Relaxed structures from a DFT study of these cases:
- I in place of one Si atom in the top plane of the Si-terminated NiSi2(111) surface
- I in place of one Si atom 1.4 Å below the Si-terminated NiSi2(111) surface
- I in place of one Si atom 3.0 Å below the Si-terminated NiSi2(111) surface
- I in place of one Si atom 4.6 Å below the Si-terminated NiSi2(111) surface

They can include metastable forms, forms that only their symmetry keeps from distorting, and reference structures, such as a clean host or a free molecule. Many lattices were held, and may come from another functional. Learned potentials proposed many of the starting structures, and made any amorphous part.

A slab (1 I, 16 Ni and 31 Si atoms), relaxed in rev-vdW-DF2 with the first 16 atoms held:
48
Lattice="7.6835 0 0 -3.8417 6.6541 0 0 0 24.5" pbc="T T F"
Si 0 2.218 5.5
Si 3.842 2.218 5.5
Si -1.921 5.545 5.5
Si 1.921 5.545 5.5
Ni 1.921 1.109 6.284
Ni 5.763 1.109 6.284
Ni 0 4.436 6.284
Ni 3.842 4.436 6.284
Si 0 0 7.068
Si 3.842 0 7.068
Si -1.921 3.327 7.068
Si 1.921 3.327 7.068
Si 1.921 1.109 8.637
Si 5.763 1.109 8.637
Si 0 4.436 8.637
Si 3.842 4.436 8.637
Ni 0 0 9.43
Ni 3.842 0.012 9.416
Ni 1.931 3.321 9.416
Ni 5.752 3.321 9.416
Si 0 2.228 10.223
Si -1.913 5.54 10.223
Si 1.913 5.54 10.223
Si 3.842 2.218 10.272
Si 0 0.001 11.795
Si 3.842 0.01 11.787
Si 1.93 3.322 11.787
Si 5.754 3.323 11.787
Ni 0 2.241 12.547
Ni -1.902 5.535 12.547
Ni 1.901 5.534 12.547
Ni 3.842 2.218 12.661
Si 1.891 1.092 13.397
Si 5.793 1.092 13.397
Si 0 4.437 13.418
Si 3.842 4.471 13.397
Si 0 2.252 14.927
Si -1.892 5.529 14.927
Si 1.893 5.529 14.927
Si 3.843 2.218 15.055
Ni 1.894 1.094 15.679
Ni 5.791 1.093 15.679
Ni 0 4.436 15.73
Ni 3.842 4.468 15.679
Si -1.915 3.331 16.452
Si 1.916 3.331 16.452
Si 0.001 6.648 16.452
I 0.005 0.006 17.505

A slab (1 I, 16 Ni and 31 Si atoms), relaxed in rev-vdW-DF2 with the first 16 atoms held:
48
Lattice="7.6835 0 0 -3.8417 6.6541 0 0 0 24.5" pbc="T T F"
Si 0 2.218 5.5
Si 3.842 2.218 5.5
Si -1.921 5.545 5.5
Si 1.921 5.545 5.5
Ni 1.921 1.109 6.284
Ni 5.763 1.109 6.284
Ni 0 4.436 6.284
Ni 3.842 4.436 6.284
Si 0 0 7.068
Si 3.842 0 7.068
Si -1.921 3.327 7.068
Si 1.921 3.327 7.068
Si 1.921 1.109 8.637
Si 5.763 1.109 8.637
Si 0 4.436 8.637
Si 3.842 4.436 8.637
Ni 0.005 0.003 9.432
Ni 3.843 0.003 9.405
Ni 1.921 3.324 9.409
Ni 5.761 3.326 9.429
Si 0.002 2.225 10.247
Si 3.835 2.214 10.234
Si -1.91 5.546 10.243
Si 1.918 5.542 10.217
Si 0.013 0.008 11.803
Si 1.907 3.332 11.781
Si 5.755 3.322 11.806
Si 0 6.645 11.777
Ni 1.92 5.546 12.531
Ni -0.003 2.237 12.593
Ni 3.809 2.201 12.572
Ni -1.897 5.536 12.583
Si 3.839 4.445 13.343
Si 1.889 1.094 13.4
Si 5.761 1.104 13.357
Si 0.022 4.447 13.444
Si 3.816 2.207 14.942
Si -0.021 2.231 15.024
Si -1.917 5.542 15.003
Si 2.013 5.586 14.953
Ni 5.709 1.156 15.618
Ni 3.879 4.374 15.602
Ni 1.913 1.128 15.665
Ni 0.032 4.467 15.716
Si 1.948 3.421 16.397
Si 0.047 6.65 16.4
Si -1.916 3.333 16.464
I 2.118 0.843 18.308

A slab (1 I, 16 Ni and 31 Si atoms), relaxed in rev-vdW-DF2 with the first 16 atoms held:
48
Lattice="7.6835 0 0 -3.8417 6.6541 0 0 0 24.5" pbc="T T F"
Si 0 2.218 5.5
Si 3.842 2.218 5.5
Si -1.921 5.545 5.5
Si 1.921 5.545 5.5
Ni 1.921 1.109 6.284
Ni 5.763 1.109 6.284
Ni 0 4.436 6.284
Ni 3.842 4.436 6.284
Si 0 0 7.068
Si 3.842 0 7.068
Si -1.921 3.327 7.068
Si 1.921 3.327 7.068
Si 1.921 1.109 8.637
Si 5.763 1.109 8.637
Si 0 4.436 8.637
Si 3.842 4.436 8.637
Ni -1.921 3.327 9.42
Ni 1.921 3.333 9.422
Ni 0.005 6.651 9.422
Ni 3.836 6.651 9.422
Si 0.004 2.216 10.218
Si 3.838 2.216 10.217
Si -1.921 5.55 10.218
Si 1.921 5.545 10.224
Si -1.921 3.327 11.764
Si 1.921 3.337 11.796
Si 0.009 6.649 11.795
Si 3.834 6.649 11.796
Ni 1.921 5.546 12.533
Ni 0.009 2.213 12.555
Ni 3.833 2.213 12.554
Ni -1.921 5.555 12.555
Si 1.921 1.109 13.333
Si 5.763 1.226 13.357
Si -0.1 4.378 13.357
Si 3.943 4.378 13.357
Si 0.002 2.217 14.998
Si 3.841 2.217 14.997
Si -1.92 5.546 14.998
I 1.922 5.547 15.181
Ni 1.921 1.109 15.604
Ni 5.763 1.254 15.799
Ni -0.122 4.365 15.798
Ni 3.967 4.363 15.798
Si 0.191 0.111 16.735
Si 3.653 0.113 16.734
Si 1.923 3.107 16.733
Si -1.918 3.329 16.687

A slab (1 I, 16 Ni and 31 Si atoms), relaxed in rev-vdW-DF2 with the first 16 atoms held:
48
Lattice="7.6835 0 0 -3.8417 6.6541 0 0 0 24.5" pbc="T T F"
Si 0 2.218 5.5
Si 3.842 2.218 5.5
Si -1.921 5.545 5.5
Si 1.921 5.545 5.5
Ni 1.921 1.109 6.284
Ni 5.763 1.109 6.284
Ni 0 4.436 6.284
Ni 3.842 4.436 6.284
Si 0 0 7.068
Si 3.842 0 7.068
Si -1.921 3.327 7.068
Si 1.921 3.327 7.068
Si 1.921 1.109 8.637
Si 5.763 1.109 8.637
Si 0 4.436 8.637
Si 3.842 4.436 8.637
Ni 0.006 0.003 9.401
Ni 3.838 0.002 9.409
Ni 1.921 3.323 9.409
Ni 5.761 3.326 9.443
Si -0.002 2.218 10.238
Si 3.841 2.217 10.239
Si -1.922 5.543 10.238
Si 1.925 5.547 10.179
Si 1.921 3.333 11.788
Si 5.755 3.322 11.85
Si 0.006 6.65 11.788
Si 3.837 6.651 11.778
Ni 1.925 5.547 12.457
Ni 0 2.212 12.569
Ni 3.83 2.21 12.574
Ni -1.925 5.548 12.569
Si 1.916 1.106 13.339
Si 5.756 1.036 13.395
Si 0.063 4.472 13.385
Si 3.776 4.466 13.394
Si 0.006 2.217 14.926
Si 3.878 2.238 14.946
Si -1.918 5.549 14.926
Ni 1.964 1.133 15.645
Ni 5.785 1.191 15.686
Ni -0.067 4.396 15.666
Ni 3.925 4.413 15.685
Si 1.93 3.526 16.129
Si 0.178 6.56 16.129
Si 3.722 6.583 16.238
Si -1.913 3.331 16.511
I 1.456 0.835 18.239

A slab (1 I, 16 Ni and 31 Si atoms), relaxed in rev-vdW-DF2 with the first 16 atoms held:
48
Lattice="7.6835 0 0 -3.8417 6.6541 0 0 0 24.5" pbc="T T F"
Si 0 2.218 5.5
Si 3.842 2.218 5.5
Si -1.921 5.545 5.5
Si 1.921 5.545 5.5
Ni 1.921 1.109 6.284
Ni 5.763 1.109 6.284
Ni 0 4.436 6.284
Ni 3.842 4.436 6.284
Si 0 0 7.068
Si 3.842 0 7.068
Si -1.921 3.327 7.068
Si 1.921 3.327 7.068
Si 1.921 1.109 8.637
Si 5.763 1.109 8.637
Si 0 4.436 8.637
Si 3.842 4.436 8.637
Ni 3.853 0.012 9.431
Ni 1.936 3.33 9.431
Ni 5.748 3.319 9.369
Ni 3.825 6.644 9.455
Si 0.003 2.234 10.203
Si -1.905 5.54 10.203
Si 3.856 2.226 10.266
Si 1.9 5.533 10.32
Si -1.92 3.328 11.688
Si 3.859 0.109 11.812
Si 2.024 3.287 11.812
Si 3.819 6.641 11.842
Ni 0.036 2.16 12.478
Ni -1.953 5.606 12.478
Ni 3.952 2.282 12.64
Ni 1.931 5.551 12.694
Si 1.957 1.13 13.457
Si 5.858 1.121 13.481
Si 3.9 4.513 13.481
I -0.139 4.356 13.8
Si 4.07 2.35 15.003
Si 2.171 5.69 15.282
Ni 2.204 1.272 15.755
Ni 5.962 1.268 15.808
Ni 4.079 4.53 15.807
Si 0.25 2.329 16.023
Si -1.699 5.705 16.021
Ni 0.3 4.609 16.427
Si 4.122 0.281 16.768
Si 2.305 3.429 16.768
Si 0.09 0.052 16.929
Si -1.879 3.352 16.911

A slab (1 I, 16 Ni and 31 Si atoms), relaxed in rev-vdW-DF2 with the first 16 atoms held:
48
Lattice="7.6835 0 0 -3.8417 6.6541 0 0 0 24.5" pbc="T T F"
Si 0 2.218 5.5
Si 3.842 2.218 5.5
Si -1.921 5.545 5.5
Si 1.921 5.545 5.5
Ni 1.921 1.109 6.284
Ni 5.763 1.109 6.284
Ni 0 4.436 6.284
Ni 3.842 4.436 6.284
Si 0 0 7.068
Si 3.842 0 7.068
Si -1.921 3.327 7.068
Si 1.921 3.327 7.068
Si 1.921 1.109 8.637
Si 5.763 1.109 8.637
Si 0 4.436 8.637
Si 3.842 4.436 8.637
Ni 3.842 0.009 9.447
Ni 1.934 3.335 9.402
Ni 5.749 3.335 9.402
Ni 3.842 6.623 9.442
Si 0 2.212 10.165
Si 3.842 2.228 10.265
Si -1.896 5.552 10.304
Si 1.896 5.552 10.304
Si 1.974 3.319 11.727
Si 5.709 3.318 11.727
Si 3.842 0.15 11.842
Si 3.841 6.624 11.811
Ni 0 2.113 12.423
Ni 3.842 2.327 12.666
Ni -1.935 5.629 12.674
Ni 1.934 5.629 12.673
Si 1.903 1.212 13.501
Si 5.781 1.211 13.501
Si 3.841 4.559 13.474
I -0.003 4.244 13.706
Si 3.841 2.562 15.047
Si -1.927 5.982 15.282
Si 1.925 5.982 15.281
Ni 1.935 1.552 15.84
Ni 5.747 1.552 15.84
Ni 3.841 4.797 15.792
Si -0.001 2.633 16.092
Ni -0.001 4.94 16.3
Si -0.001 0.288 16.702
Si 3.841 0.512 16.709
Si -2.055 3.744 16.763
Si 2.054 3.744 16.764

A slab (1 I, 16 Ni and 31 Si atoms), relaxed in rev-vdW-DF2 with the first 16 atoms held:
48
Lattice="7.6835 0 0 -3.8417 6.6541 0 0 0 24.5" pbc="T T F"
Si 0 2.218 5.5
Si 3.842 2.218 5.5
Si -1.921 5.545 5.5
Si 1.921 5.545 5.5
Ni 1.921 1.109 6.284
Ni 5.763 1.109 6.284
Ni 0 4.436 6.284
Ni 3.842 4.436 6.284
Si 0 0 7.068
Si 3.842 0 7.068
Si -1.921 3.327 7.068
Si 1.921 3.327 7.068
Si 1.921 1.109 8.637
Si 5.763 1.109 8.637
Si 0 4.436 8.637
Si 3.842 4.436 8.637
Ni 0 0 9.37
Ni 3.842 0.027 9.434
Ni 1.944 3.314 9.434
Ni 5.739 3.313 9.434
Si 0 2.349 10.211
Si -1.806 5.479 10.211
Si 1.807 5.48 10.211
Si 3.842 2.218 10.32
I 0.002 0 11.9
Si -1.919 3.328 11.865
Si 1.919 3.328 11.865
Si 0.001 6.653 11.865
Ni 3.842 2.219 12.702
Ni 0 2.338 12.794
Ni -1.816 5.485 12.794
Ni 1.818 5.486 12.793
Si 2.021 1.167 13.641
Si 5.664 1.167 13.64
Si 3.843 4.322 13.641
Si 0.001 4.436 13.631
Si 0.001 2.224 15.168
Si 3.843 2.219 15.192
Si -1.915 5.543 15.169
Si 1.917 5.543 15.168
Ni 1.924 1.111 15.922
Ni 5.762 1.111 15.921
Ni 0.001 4.437 15.929
Ni 3.843 4.434 15.922
Si 0.001 0.001 16.625
Si -1.911 3.333 16.65
Si 1.912 3.334 16.65
Si 0.002 6.644 16.65
